Relaxed structures: Si/Ge on Si0.25Ge0.75(110)

Each layer is strained to the substrate's lattice, and an alloy is one quasirandom cell.

A superlattice of the two layers (Ge16Si16), relaxed in r2SCAN:
32
Lattice="3.957 0 0 0 5.596 0 0 0 31.2208" pbc="T T T"
Si 1.978 4.225 0.982
Si 0 5.568 0.982
Si 0 1.416 2.854
Si 1.978 2.781 2.854
Si 1.978 4.211 4.744
Si 0 5.582 4.744
Si 0 1.412 6.637
Si 1.978 2.785 6.637
Si 1.978 4.21 8.532
Si 0 5.583 8.532
Si 0 1.413 10.426
Si 1.979 2.784 10.426
Si 1.979 4.214 12.316
Si 0 5.579 12.316
Si 0 1.427 14.188
Si 1.979 2.77 14.188
Ge 0 0.02 16.137
Ge 1.979 4.177 16.137
Ge 0 1.389 18.164
Ge 1.978 2.808 18.164
Ge 0 0.007 20.178
Ge 1.978 4.19 20.178
Ge 0 1.392 22.19
Ge 1.978 2.805 22.19
Ge 0 0.007 24.201
Ge 1.978 4.19 24.201
Ge 0 1.392 26.212
Ge 1.978 2.805 26.212
Ge 0 0.01 28.226
Ge 1.978 4.187 28.226
Ge 0 1.379 30.254
Ge 1.978 2.818 30.254
